Relaxed structures: amorphous W76Ni24

A learned potential made each cell by melting and quenching, and DFT then relaxed it at 0 K.

A cell of the glass, with its volume free (24 Ni and 76 W atoms), relaxed in r2SCAN:
100
Lattice="11.4372 0 0 0 11.4372 0 0 0 11.4372" pbc="T T T"
W 8.742 7.162 0.142
W 5.164 0.284 0.228
W 4.382 9.311 0.168
W 2.449 11.351 0.646
W 7.365 5.023 0.724
W 6.023 7.213 0.809
W 5.883 2.826 0.934
W 11.103 4.928 0.95
W 0.609 2.031 0.955
W 9.153 3.03 0.979
W 7.653 0.675 1.195
Ni 11.426 10.607 1.181
W 4.043 5.002 1.448
W 1.746 6.62 1.574
W 10.876 7.877 1.81
W 8.975 9.798 1.787
Ni 1.828 4.014 1.959
Ni 3.333 1.988 2.161
Ni 1.719 9.333 2.255
Ni 3.958 7.716 2.368
W 6.281 9.709 2.355
W 10.017 0.956 2.511
W 9.215 5.43 2.675
Ni 7.943 7.621 2.695
W 3.768 10.54 2.77
W 5.611 0.951 2.87
W 1.383 0.625 3.056
W 7.583 3.023 3.139
W 6.018 5.655 3.096
W 10.87 3.276 3.32
Ni 0.258 5.658 3.372
W 4.735 3.49 3.631
W 10.774 10.055 3.788
W 8.041 0.033 4.045
W 2.876 5.765 4.068
W 1.264 7.934 4.129
Ni 10.087 7.475 4.188
W 1.985 3.242 4.302
Ni 6.059 7.962 4.293
Ni 3.599 1.04 4.561
Ni 3.756 8.484 4.678
W 7.94 6.184 4.829
Ni 1.831 10.335 4.825
W 5.308 10.45 4.897
W 11.15 0.901 5.1
Ni 10.009 4.935 5.074
W 8.15 9.018 5.091
W 6.235 1.752 5.214
W 9.01 2.562 5.294
Ni 6.698 4.199 5.517
W 4.897 6.038 5.698
W 0.419 6.231 5.885
Ni 4.311 3.432 6.025
W 11.013 9.217 6.228
W 0.083 3.201 6.377
Ni 9.5 7.127 6.546
W 9.271 11.224 6.478
W 2.432 1.866 6.599
W 2.526 7.631 6.623
Ni 6.777 10.988 6.726
W 3.19 10.355 6.837
W 5.354 8.61 6.892
W 2.414 4.787 7.078
W 7.025 6.609 7.185
W 4.807 1.108 7.289
W 0.594 0.269 7.455
W 7.536 1.99 7.456
W 8.777 4.496 7.486
W 5.96 3.967 7.884
Ni 11.347 7.46 7.999
W 8 9.256 7.981
W 10.088 1.979 8.235
W 0.056 4.954 8.386
W 4.404 6.081 8.371
Ni 3.711 3.183 8.62
W 1.196 9.371 8.57
Ni 10.121 10.596 8.743
W 1.3 2.58 8.904
Ni 2 6.762 8.982
W 9.085 7.164 8.978
W 3.644 8.686 9.086
W 5.493 10.459 9.103
W 3.13 0.499 9.22
W 7.787 0.183 9.33
Ni 7.209 5.451 9.494
Ni 5.506 1.841 9.649
W 6.154 7.727 9.668
W 7.831 2.816 10.087
W 9.528 4.85 10.125
W 0.672 0.198 10.198
Ni 10.87 2.846 10.44
W 5.108 4.442 10.469
W 0.086 6.805 10.547
W 1.918 4.653 10.632
W 10.298 9.228 10.727
W 3.607 6.819 11.041
W 9.703 0.524 11.115
W 3.277 2.45 11.141
W 7.315 9.713 11.14
W 1.543 8.97 11.195

A cell of the glass, with its volume free (24 Ni and 76 W atoms), relaxed in r2SCAN:
100
Lattice="11.4277 0 0 0 11.4277 0 0 0 11.4277" pbc="T T T"
W 8.232 4.647 0.054
Ni 5.395 0.023 0.377
Ni 4.093 2.62 0.455
W 0.147 5.555 0.456
Ni 10.394 3.413 0.552
W 4.603 7.141 0.62
W 2.916 4.906 0.728
W 10.739 0.86 0.892
W 1.43 2.735 0.887
W 8.996 7.127 1.024
W 6.546 9.09 0.971
W 5.745 4.425 1.124
W 7.886 0.047 1.233
Ni 4.061 9.573 1.266
W 3.215 0.531 1.538
W 0.846 10.078 1.468
W 2.241 7.614 1.598
W 8.371 2.554 1.833
W 9.689 9.515 1.922
W 5.692 1.876 2.263
W 9.409 5.01 2.616
W 6.929 6.54 2.624
W 11.332 7.434 2.683
W 3.292 3.247 2.85
W 1.266 5.13 2.912
W 11.076 2.856 2.968
Ni 10.254 0.207 3.14
W 4.154 5.794 3.144
W 5.482 10.861 3.108
W 1.285 0.805 3.225
Ni 7.531 9.204 3.231
W 4.969 8.244 3.343
W 6.694 3.841 3.646
W 2.836 9.888 3.619
W 7.897 0.552 3.779
Ni 2.036 7.529 4.116
W 9.196 7.549 4.057
W 3.738 1.118 4.322
W 0.267 9.61 4.304
W 8.94 2.831 4.659
W 10.791 5.096 4.847
Ni 9.341 10.073 4.777
Ni 5.663 5.72 5.037
Ni 6.808 7.718 5.249
W 1.684 2.887 5.255
W 2.624 5.384 5.283
W 10.886 1.154 5.393
W 4.553 3.513 5.437
W 8.19 5.598 5.397
W 6.921 10.102 5.528
W 6.125 1.364 5.592
W 4.05 7.65 5.773
W 4.32 10.385 5.793
W 1.705 11.413 5.861
W 0.074 7.395 6.127
Ni 8.691 0.481 6.234
Ni 2.001 8.94 6.232
Ni 6.999 3.72 6.353
Ni 9.066 8.196 6.393
W 10.796 10.252 6.961
W 9.687 3.341 7.117
W 0.632 4.851 7.133
W 3.534 1.333 7.186
Ni 5.747 8.669 7.33
W 5.447 5.756 7.449
Ni 9.647 5.992 7.447
W 0.868 2.29 7.641
W 3.145 4.036 7.718
W 2.657 6.742 7.785
W 5.715 11.249 7.88
W 7.724 1.787 7.996
W 8.171 10.06 7.978
W 5.401 2.872 8.14
Ni 10.13 0.851 8.207
W 7.562 7.284 8.209
Ni 3.585 9.459 8.172
Ni 10.028 8.39 8.606
W 1.548 11.352 8.638
W 1.092 8.813 8.683
W 7.623 4.562 8.781
W 0.15 6.474 9.109
Ni 4.631 7.329 9.254
W 10.326 4.224 9.483
Ni 3.96 0.1 9.703
Ni 1.514 4.328 9.804
W 2.881 2.286 9.854
Ni 9.261 6.473 9.983
W 5.618 9.378 9.964
W 0.112 1.95 10.077
W 4.642 4.755 10.094
W 7.373 11.283 10.147
W 10.737 10.563 10.167
W 8.889 2 10.423
W 2.416 6.824 10.418
W 8.505 8.883 10.537
W 6.71 6.66 10.676
W 2.631 9.485 10.722
W 6.34 2.352 10.793
Ni 1.628 0.301 11.14
W 11.26 8.173 11.166

A cell of the glass, with its volume free (24 Ni and 76 W atoms), relaxed in r2SCAN:
100
Lattice="11.4287 0 0 0 11.4287 0 0 0 11.4287" pbc="T T T"
Ni 10.127 5.485 0.048
W 5.59 4.464 0.113
W 4.325 0.879 0.216
W 0.036 10.247 0.243
W 1.109 1.843 0.325
W 9.667 1.09 0.406
Ni 3.453 3.2 0.488
Ni 3.047 5.748 0.561
Ni 7.649 6.403 0.567
W 2.715 8.204 0.743
Ni 4.837 9.84 0.744
W 9.849 8.057 0.849
W 6.923 0.191 0.966
W 8.195 3.633 1.008
W 2.476 10.824 1.395
W 5.26 7.139 1.484
W 10.781 3.436 1.772
W 0.567 6.419 1.813
W 5.828 2.367 1.993
W 1.806 4.04 2.236
W 9.133 10.225 2.181
W 0.027 0.598 2.388
W 9.455 5.762 2.387
W 4.383 4.499 2.594
W 0.678 9.201 2.605
W 6.463 9.524 2.551
W 2.902 1.622 2.701
Ni 8.022 7.719 2.657
Ni 4.851 11.4 2.701
W 6.861 5.193 2.769
W 8.791 1.515 2.89
W 2.94 6.613 3.213
W 3.621 9.17 3.219
W 5.832 7.326 3.939
W 10.313 7.942 3.939
W 8.869 3.796 3.995
W 0.146 5.196 4.185
W 7.084 0.176 4.264
W 11.336 2.361 4.393
W 10.097 11.064 4.422
W 1.625 11.25 4.382
W 6.001 2.816 4.604
Ni 7.998 9.127 4.621
W 2.735 3.515 4.657
Ni 1.703 8.232 4.771
Ni 5.517 9.637 4.93
W 8.517 6.389 4.965
W 4.366 0.9 5.084
W 4.767 5.274 5.19
Ni 4.015 7.785 5.597
W 8.561 1.82 5.886
W 2.286 5.929 5.857
W 0.045 9.466 6.049
W 3.272 10.164 6.048
Ni 2.129 1.441 6.315
W 7.063 4.518 6.251
W 11.133 6.559 6.347
W 9.798 4.196 6.371
W 6.565 7.62 6.414
Ni 8.856 10.654 6.471
Ni 9.235 8.24 6.649
W 11.042 0.778 6.678
W 0.912 3.7 6.689
W 6.319 11.041 6.796
W 3.783 3.461 7.202
W 2.12 8.18 7.393
W 6.162 2.034 7.58
Ni 8.623 6.1 7.604
W 4.376 6.184 7.723
W 1.508 10.889 7.932
W 4.919 8.851 8.03
W 3.894 0.621 8.068
Ni 10.512 2.554 8.105
Ni 8.308 3.396 8.254
W 7.621 9.342 8.326
W 1.757 5.511 8.436
Ni 11.302 7.701 8.438
W 10.243 9.871 8.479
W 8.524 0.794 8.553
Ni 6.773 6.971 8.84
W 1.716 2.498 8.916
W 5.937 4.327 8.862
W 10.651 5.131 8.866
W 11.136 0.546 9.639
Ni 4.536 2.353 9.718
Ni 2.815 7.395 9.662
W 5.945 11.148 9.716
Ni 3.499 4.508 9.83
W 9.118 7.569 9.803
Ni 1.24 9.306 9.82
W 3.617 9.858 10.012
W 8.094 5.056 10.053
Ni 2.129 0.279 10.244
W 10.108 3.1 10.385
W 4.961 6.763 10.386
W 7.101 2.139 10.464
W 8.726 10.405 10.681
W 0.504 7.164 10.775
W 6.764 8.669 10.915
W 1.079 4.451 11.016

A cell of the glass, with its volume free (24 Ni and 76 W atoms), relaxed in r2SCAN:
100
Lattice="11.4253 0 0 0 11.4253 0 0 0 11.4253" pbc="T T T"
W 8.225 4.645 0.189
Ni 10.441 3.351 0.258
W 5.644 3.066 0.637
Ni 7.133 7.037 0.688
W 2.661 2.133 0.865
W 6.791 0.026 1.012
W 2.034 8.952 1.067
Ni 9.239 1.415 1.164
W 10.81 5.686 1.165
W 4.681 7.583 1.162
W 4.371 10.647 1.505
W 3.703 4.615 1.646
W 8.648 9.477 1.776
W 11.009 10.826 1.805
W 1.989 6.563 2.102
W 1.048 4.057 2.315
W 6.599 5.21 2.273
W 11.089 8.124 2.296
W 11.366 1.86 2.359
W 2.067 0.007 2.512
W 7.295 2.385 2.505
W 9.506 4.05 2.63
W 4.654 1.548 2.689
W 8.817 6.648 2.847
W 6.4 8.243 2.863
W 8.691 0.178 3.336
W 3.707 8.938 3.465
Ni 11.389 5.827 3.728
W 4.363 6.487 3.732
W 6.28 10.817 3.82
W 4.996 3.912 3.933
W 2.463 2.424 3.959
Ni 10.225 9.927 4.096
Ni 9.439 2.332 4.238
W 1.171 9.526 4.19
Ni 2.444 4.913 4.308
Ni 7.535 3.954 4.571
Ni 1.88 7.262 4.552
W 0.215 0.623 4.664
W 8.265 8.711 4.663
W 3.51 11.248 4.674
W 6.691 6.291 5.014
W 6.81 1.608 5.068
W 0.307 3.297 5.135
W 9.371 5.493 5.213
W 10.681 7.701 5.411
Ni 4.472 2.086 5.62
W 5.596 8.6 5.721
Ni 9.267 0.532 5.783
Ni 3.276 9.247 6.103
W 0.809 5.7 6.195
W 3.633 6.479 6.292
Ni 1.368 10.675 6.438
W 2.264 1.485 6.599
W 9.353 2.911 6.585
W 5.414 4.242 6.64
W 7.608 10.462 6.69
W 5.153 11.199 6.748
W 10.27 9.904 6.817
W 2.811 3.979 6.891
W 8.267 7.655 7.056
W 1.362 8.294 7.156
W 7.768 4.834 7.302
W 11.236 1.327 7.401
Ni 5.987 6.691 7.53
W 7.074 2.008 7.673
Ni 10.147 5.618 7.69
W 4.509 1.903 8.295
W 0.536 3.685 8.266
Ni 6.164 9.053 8.31
W 3.902 8.006 8.379
W 3.189 10.683 8.476
W 9.079 0.526 8.598
Ni 4.258 5.511 8.667
W 1.616 6.124 8.803
W 0.39 10.603 8.842
W 10.777 7.741 8.881
W 8.69 9.315 9.146
W 9.347 3.457 9.198
W 2.013 1.769 9.431
W 6.344 4.035 9.386
W 8.094 6.319 9.436
W 6.523 11.199 9.448
Ni 1.872 8.698 9.782
Ni 5.74 7.309 10.002
Ni 10.594 5.416 10.082
W 3.655 3.789 10.252
W 10.962 1.3 10.418
W 4.309 9.426 10.576
W 7.651 1.966 10.664
W 4.567 0.914 10.81
W 3.163 6.661 10.834
Ni 8.928 10.982 11.023
W 1.355 4.463 11.072
Ni 6.988 9.212 11.082
W 11.052 9.467 11.075
W 1.926 11.099 11.07
Ni 0.671 7.132 11.163
Ni 5.458 5.434 11.322
W 9.366 7.497 11.384

A cell of the glass, with its volume free (24 Ni and 76 W atoms), relaxed in r2SCAN:
100
Lattice="11.4274 0 0 0 11.4274 0 0 0 11.4274" pbc="T T T"
Ni 10.36 7.799 0.342
Ni 9.781 3.669 0.599
W 9.037 10.363 0.564
W 4.403 10.869 0.683
Ni 4.35 1.861 0.785
W 4.97 4.357 0.874
W 0.456 9.649 0.914
W 0.404 2.367 1.322
W 2.988 6.143 1.281
Ni 2.832 8.907 1.281
Ni 2.137 0.025 1.525
Ni 5.277 8.568 1.543
W 8.747 1.443 1.666
Ni 0.867 7.32 1.7
Ni 6.39 2.285 1.774
W 7.927 7.992 1.786
W 7.645 4.57 1.937
W 6.605 10.868 2.141
W 0.755 4.748 2.323
W 9.958 6.199 2.306
W 2.809 2.924 2.432
W 10.882 0.165 2.607
W 5.654 6.215 2.579
Ni 10.414 8.765 2.655
W 9.757 3.36 3.184
Ni 1.432 9.424 3.182
W 4.022 10.171 3.367
W 4.649 1.292 3.451
W 3.624 7.686 3.532
W 8.675 10.326 3.566
W 1.883 0.415 3.897
W 3.069 5.135 3.924
W 6.501 8.476 3.901
W 5.357 3.795 3.966
W 7.419 2.122 4.107
W 0.863 7.163 4.095
W 0.612 2.709 4.241
W 7.845 5.449 4.311
W 9.355 7.667 4.718
W 10.757 5.162 4.878
W 6.232 11.229 4.852
Ni 5.294 6.316 5.098
W 10.243 0.809 5.176
W 11.008 9.696 5.189
W 2.947 2.506 5.381
Ni 3.862 0.004 5.675
W 2.28 9.368 5.693
Ni 3.034 6.934 5.884
W 4.979 8.944 5.949
W 9.33 3.304 5.991
W 1.611 4.823 6.155
W 7.928 9.891 6.239
W 7.201 7.259 6.345
W 1.21 0.365 6.361
W 6.746 4.334 6.514
W 7.92 1.242 6.634
W 4.119 4.664 6.57
W 0.255 7.172 6.598
Ni 0.42 2.57 6.72
W 5.163 2.184 6.759
W 9.21 5.782 7.03
W 10.08 11.13 7.6
W 5.871 11.241 7.58
W 9.397 8.445 7.718
W 5.041 6.819 7.823
W 11.263 4.523 7.964
W 0.888 9.451 7.991
W 3.224 0.406 8.102
Ni 3.815 9.39 8.103
Ni 9.99 2.2 8.17
W 2.471 7.341 8.339
W 2.604 3.034 8.396
W 6.496 8.84 8.608
W 7.342 2.492 8.752
W 0.6 0.782 8.938
W 7.489 5.956 8.986
W 5.076 4.42 9.076
Ni 1.642 5.289 9.329
W 10.745 6.927 9.259
Ni 8.094 10.679 9.321
W 9.382 4.192 9.611
W 4.839 1.923 9.735
Ni 4.994 10.711 9.759
W 10.643 9.872 9.938
Ni 0.235 3.002 10.113
Ni 3.746 6.036 10.276
W 2.335 10.227 10.284
W 8.41 8.185 10.367
W 9.478 1.382 10.511
W 4.295 8.418 10.51
W 1.468 7.738 10.677
W 2.388 1.421 10.814
W 6.843 0.738 11.034
W 7.183 3.669 10.983
W 2.51 3.939 11.216
Ni 6.601 9.569 11.217
W 6.189 6.585 11.261
Ni 0.192 0.368 11.382
W 0.068 5.443 11.361
Ni 8.804 5.886 11.396
